Relaxed structures from a DFT study of atomic H adsorbed on Mo(110) precovered with 7.1 F per nm²

They can include metastable forms and reference structures, such as a clean host or a free molecule. Learned potentials proposed many of the starting structures, and made any amorphous part.

A slab (F8HMo64), relaxed in rev-vdW-DF2 with the first 32 atoms held:
73
Lattice="10.9074 0 0 -3.6358 10.2836 0 0 0 22.5" pbc="T T F"
Mo 0 0 6
Mo 2.727 0 6
Mo 5.454 0 6
Mo 8.181 0 6
Mo -0.909 2.571 6
Mo 1.818 2.571 6
Mo 4.545 2.571 6
Mo 7.272 2.571 6
Mo -1.818 5.142 6
Mo 0.909 5.142 6
Mo 3.636 5.142 6
Mo 6.363 5.142 6
Mo -2.727 7.713 6
Mo 0 7.713 6
Mo 2.727 7.713 6
Mo 5.454 7.713 6
Mo 0.909 1.285 8.226
Mo 3.636 1.285 8.226
Mo 6.363 1.285 8.226
Mo 9.089 1.285 8.226
Mo 0 3.856 8.226
Mo 2.727 3.856 8.226
Mo 5.454 3.856 8.226
Mo 8.181 3.856 8.226
Mo -0.909 6.427 8.226
Mo 1.818 6.427 8.226
Mo 4.545 6.427 8.226
Mo 7.272 6.427 8.226
Mo -1.818 8.998 8.226
Mo 0.909 8.998 8.226
Mo 3.636 8.998 8.226
Mo 6.363 8.998 8.226
Mo 5.452 0.002 10.467
Mo 10.903 0.002 10.47
Mo -0.904 2.572 10.477
Mo 1.812 2.576 10.474
Mo 4.546 2.566 10.467
Mo 7.264 2.579 10.469
Mo -1.821 5.148 10.476
Mo 0.923 5.146 10.453
Mo 3.634 5.141 10.467
Mo 6.371 5.135 10.467
Mo -2.726 7.708 10.463
Mo 0.001 7.718 10.466
Mo 2.737 7.713 10.465
Mo 5.452 7.714 10.469
Mo -0.903 10.277 10.467
Mo 4.553 10.281 10.459
Mo 0.956 1.103 12.639
Mo 3.472 1.259 12.649
Mo 2.762 3.692 12.648
Mo 5.299 3.824 12.646
Mo 4.585 6.25 12.648
Mo 7.109 6.406 12.647
Mo 1.782 6.579 12.643
Mo -1.975 8.955 12.641
Mo 3.599 9.157 12.645
Mo 6.539 1.3 12.651
Mo 9.044 1.414 12.654
Mo 8.312 3.896 12.652
Mo -0.011 4.031 12.683
Mo -0.731 6.433 12.652
Mo 6.398 8.834 12.653
Mo 1.083 9.014 12.654
H 9.519 3.135 13.821
F 4.105 -0.001 14.224
F 10.436 1.028 14.209
F 5.899 2.553 14.226
F 1.393 3.825 14.247
F 7.714 5.198 14.237
F 3.17 6.389 14.218
F -1.348 7.708 14.221
F 4.968 8.901 14.221

A slab (F8HMo64), relaxed in rev-vdW-DF2 with the first 32 atoms held:
73
Lattice="10.9074 0 0 -3.6358 10.2836 0 0 0 22.5" pbc="T T F"
Mo 0 0 6
Mo 2.727 0 6
Mo 5.454 0 6
Mo 8.181 0 6
Mo -0.909 2.571 6
Mo 1.818 2.571 6
Mo 4.545 2.571 6
Mo 7.272 2.571 6
Mo -1.818 5.142 6
Mo 0.909 5.142 6
Mo 3.636 5.142 6
Mo 6.363 5.142 6
Mo -2.727 7.713 6
Mo 0 7.713 6
Mo 2.727 7.713 6
Mo 5.454 7.713 6
Mo 0.909 1.285 8.226
Mo 3.636 1.285 8.226
Mo 6.363 1.285 8.226
Mo 9.089 1.285 8.226
Mo 0 3.856 8.226
Mo 2.727 3.856 8.226
Mo 5.454 3.856 8.226
Mo 8.181 3.856 8.226
Mo -0.909 6.427 8.226
Mo 1.818 6.427 8.226
Mo 4.545 6.427 8.226
Mo 7.272 6.427 8.226
Mo -1.818 8.998 8.226
Mo 0.909 8.998 8.226
Mo 3.636 8.998 8.226
Mo 6.363 8.998 8.226
Mo -0.001 0.005 10.478
Mo 2.733 -0.001 10.476
Mo 5.449 0 10.463
Mo -0.902 2.566 10.474
Mo 1.817 2.586 10.453
Mo 4.549 2.574 10.466
Mo 7.263 2.574 10.467
Mo 0.909 5.14 10.466
Mo 6.366 5.141 10.468
Mo 9.084 5.142 10.467
Mo 3.633 5.152 10.465
Mo -2.717 7.709 10.469
Mo -0.009 7.718 10.467
Mo 2.729 7.711 10.469
Mo 5.448 7.719 10.459
Mo 4.548 10.28 10.47
Mo 6.374 1.124 12.641
Mo 8.901 1.268 12.64
Mo 8.211 3.693 12.649
Mo -0.167 3.835 12.648
Mo 2.881 3.874 12.642
Mo -0.887 6.27 12.646
Mo 1.637 6.405 12.648
Mo 4.705 6.446 12.645
Mo 0.943 8.837 12.647
Mo 1.075 1.333 12.682
Mo 3.581 1.456 12.651
Mo 5.411 4.026 12.653
Mo 7.227 6.598 12.652
Mo 3.466 8.977 12.654
Mo 6.5 8.997 12.654
Mo -1.826 9.136 12.653
H -2.943 10.021 13.824
F 4.988 1.299 14.221
F 0.414 2.589 14.247
F 6.811 3.868 14.223
F 2.243 5.121 14.218
F 8.621 6.412 14.226
F 4.009 7.651 14.221
F -0.398 9.001 14.237
F 5.666 10.177 14.207

A slab (F8HMo64), relaxed in rev-vdW-DF2 with the first 32 atoms held:
73
Lattice="10.9074 0 0 -3.6358 10.2836 0 0 0 22.5" pbc="T T F"
Mo 0 0 6
Mo 2.727 0 6
Mo 5.454 0 6
Mo 8.181 0 6
Mo -0.909 2.571 6
Mo 1.818 2.571 6
Mo 4.545 2.571 6
Mo 7.272 2.571 6
Mo -1.818 5.142 6
Mo 0.909 5.142 6
Mo 3.636 5.142 6
Mo 6.363 5.142 6
Mo -2.727 7.713 6
Mo 0 7.713 6
Mo 2.727 7.713 6
Mo 5.454 7.713 6
Mo 0.909 1.285 8.226
Mo 3.636 1.285 8.226
Mo 6.363 1.285 8.226
Mo 9.089 1.285 8.226
Mo 0 3.856 8.226
Mo 2.727 3.856 8.226
Mo 5.454 3.856 8.226
Mo 8.181 3.856 8.226
Mo -0.909 6.427 8.226
Mo 1.818 6.427 8.226
Mo 4.545 6.427 8.226
Mo 7.272 6.427 8.226
Mo -1.818 8.998 8.226
Mo 0.909 8.998 8.226
Mo 3.636 8.998 8.226
Mo 6.363 8.998 8.226
Mo -0.907 2.569 10.447
Mo 6.373 5.13 10.448
Mo 4.547 10.28 10.445
Mo 2.744 0.006 10.468
Mo 1.812 2.57 10.477
Mo 4.56 2.564 10.466
Mo 7.269 2.571 10.481
Mo 0.921 5.133 10.457
Mo 3.628 5.139 10.471
Mo 9.086 5.141 10.461
Mo -2.72 7.71 10.491
Mo -0.008 7.726 10.475
Mo 2.735 7.71 10.465
Mo 5.451 7.709 10.461
Mo -3.616 10.266 10.476
Mo 1.832 10.28 10.487
Mo 9.017 1.246 12.565
Mo 3.614 1.402 12.634
Mo -0.118 3.776 12.621
Mo 5.402 3.995 12.63
Mo -0.816 6.244 12.602
Mo 4.726 6.436 12.642
Mo 7.222 6.511 12.648
Mo 6.426 9.058 12.593
Mo 6.421 1.092 12.693
Mo 1.061 1.256 12.678
Mo 8.238 3.722 12.671
Mo 2.911 3.849 12.677
Mo 1.671 6.406 12.653
Mo 0.959 8.831 12.653
Mo 3.53 8.989 12.675
Mo -1.779 9.149 12.728
H 10.138 0.308 13.775
F 8.553 5.711 14.092
F 7.649 8.183 14.127
F 4.969 1.167 14.233
F 0.685 2.72 14.224
F 6.716 3.516 14.184
F 2.348 5.184 14.222
F 4.12 7.679 14.241
F -0.385 8.933 14.287

A slab (F8HMo64), relaxed in rev-vdW-DF2 with the first 32 atoms held:
73
Lattice="10.9074 0 0 -3.6358 10.2836 0 0 0 22.5" pbc="T T F"
Mo 0 0 6
Mo 2.727 0 6
Mo 5.454 0 6
Mo 8.181 0 6
Mo -0.909 2.571 6
Mo 1.818 2.571 6
Mo 4.545 2.571 6
Mo 7.272 2.571 6
Mo -1.818 5.142 6
Mo 0.909 5.142 6
Mo 3.636 5.142 6
Mo 6.363 5.142 6
Mo -2.727 7.713 6
Mo 0 7.713 6
Mo 2.727 7.713 6
Mo 5.454 7.713 6
Mo 0.909 1.285 8.226
Mo 3.636 1.285 8.226
Mo 6.363 1.285 8.226
Mo 9.089 1.285 8.226
Mo 0 3.856 8.226
Mo 2.727 3.856 8.226
Mo 5.454 3.856 8.226
Mo 8.181 3.856 8.226
Mo -0.909 6.427 8.226
Mo 1.818 6.427 8.226
Mo 4.545 6.427 8.226
Mo 7.272 6.427 8.226
Mo -1.818 8.998 8.226
Mo 0.909 8.998 8.226
Mo 3.636 8.998 8.226
Mo 6.363 8.998 8.226
Mo 4.546 2.567 10.444
Mo 5.457 7.707 10.44
Mo 0 0.003 10.467
Mo -0.902 2.562 10.465
Mo 1.812 2.572 10.474
Mo 7.274 2.581 10.452
Mo 0.921 5.127 10.472
Mo 3.627 5.129 10.472
Mo 6.378 5.132 10.46
Mo -1.82 5.15 10.472
Mo -2.722 7.718 10.477
Mo 0.009 7.706 10.5
Mo 2.712 7.715 10.485
Mo -0.889 10.271 10.462
Mo 1.828 10.273 10.474
Mo 4.554 10.27 10.452
Mo 6.403 1.171 12.578
Mo 8.918 1.264 12.628
Mo 3.578 1.395 12.61
Mo -0.156 3.857 12.649
Mo 4.723 6.41 12.573
Mo 7.279 6.569 12.645
Mo 3.628 8.884 12.61
Mo -1.828 9.123 12.613
Mo 1.084 1.276 12.667
Mo 8.233 3.684 12.663
Mo 2.936 3.871 12.661
Mo 5.451 3.933 12.652
Mo -0.83 6.255 12.674
Mo 1.713 6.407 12.708
Mo 0.907 8.928 12.709
Mo 6.452 8.981 12.666
H 4.91 8.022 13.725
F 4.877 0.604 14.085
F 9.848 0.241 14.186
F 0.55 2.646 14.207
F 6.844 3.856 14.249
F 8.623 6.336 14.23
F 2.21 8.155 14.192
F -0.595 8.677 14.232
F 2.33 5.105 14.256

A slab (F8Mo64), relaxed in rev-vdW-DF2 with the first 32 atoms held:
72
Lattice="10.9074 0 0 -3.6358 10.2836 0 0 0 22.5" pbc="T T F"
Mo 0 0 6
Mo 2.727 0 6
Mo 5.454 0 6
Mo 8.181 0 6
Mo -0.909 2.571 6
Mo 1.818 2.571 6
Mo 4.545 2.571 6
Mo 7.272 2.571 6
Mo -1.818 5.142 6
Mo 0.909 5.142 6
Mo 3.636 5.142 6
Mo 6.363 5.142 6
Mo -2.727 7.713 6
Mo 0 7.713 6
Mo 2.727 7.713 6
Mo 5.454 7.713 6
Mo 0.909 1.285 8.226
Mo 3.636 1.285 8.226
Mo 6.363 1.285 8.226
Mo 9.089 1.285 8.226
Mo 0 3.856 8.226
Mo 2.727 3.856 8.226
Mo 5.454 3.856 8.226
Mo 8.181 3.856 8.226
Mo -0.909 6.427 8.226
Mo 1.818 6.427 8.226
Mo 4.545 6.427 8.226
Mo 7.272 6.427 8.226
Mo -1.818 8.998 8.226
Mo 0.909 8.998 8.226
Mo 3.636 8.998 8.226
Mo 6.363 8.998 8.226
Mo -0.002 0.006 10.468
Mo 2.732 0 10.469
Mo 5.448 0 10.468
Mo -0.907 2.565 10.468
Mo 1.816 2.577 10.468
Mo 4.551 2.571 10.468
Mo 7.266 2.571 10.468
Mo 0.911 5.137 10.469
Mo 3.634 5.147 10.469
Mo 6.369 5.142 10.469
Mo 9.084 5.142 10.468
Mo -2.721 7.713 10.469
Mo -0.006 7.713 10.468
Mo 2.729 7.707 10.469
Mo 5.452 7.718 10.468
Mo 4.547 10.278 10.468
Mo 6.4 1.117 12.649
Mo 8.919 1.266 12.649
Mo 3.598 1.454 12.649
Mo 8.219 3.687 12.65
Mo -0.171 3.836 12.649
Mo 5.417 4.025 12.65
Mo -0.871 6.259 12.65
Mo 1.646 6.407 12.649
Mo 4.717 6.448 12.65
Mo 7.234 6.596 12.65
Mo 0.946 8.83 12.649
Mo 3.465 8.978 12.649
Mo 6.535 9.02 12.65
Mo -1.855 9.167 12.65
Mo 1.081 1.307 12.65
Mo 2.899 3.878 12.65
F 9.549 0.004 14.222
F 5 1.286 14.222
F 0.457 2.574 14.223
F 6.818 3.858 14.222
F 2.274 5.144 14.222
F -2.272 6.429 14.222
F 4.092 7.716 14.222
F -0.453 8.998 14.223
